Relaxed point defects in Sc2WC2 (C2/c)

Each is one defect in a periodic cell, named by the atoms that it adds and removes. Nearby atoms may have rearranged, and its site needn't be the most stable one. Unless it was free, the lattice is the bulk crystal's, which may come from another functional.

One interstitial He atom (C8HeSc8W4), relaxed in r2SCAN with the lattice free:
21
Lattice="2.7091 -4.9381 0.0501 1.1871 4.9204 5.2278 -1.9697 4.8217 15.7319" pbc="T T T"
He 3.126 -2.696 2.523
C 0.73 -0.85 2.55
W 1.599 0.381 3.938
C 2.443 -0.913 5.177
C -0.091 0.758 5.172
Sc 0.81 2.517 6.436
W 0.746 -0.542 6.53
Sc 3.429 0.697 6.467
C 1.645 0.778 7.823
Sc -0.013 4.087 9.077
Sc 2.57 2.299 9.229
Sc -0.647 2.547 11.632
Sc 1.938 0.754 11.783
C 0.282 4.072 13.041
W 1.182 5.385 14.331
Sc 1.108 2.328 14.419
Sc -1.512 4.14 14.391
C 2.018 4.083 15.686
C -0.508 5.753 15.682
W 0.332 4.464 16.935
C 1.195 5.703 18.304
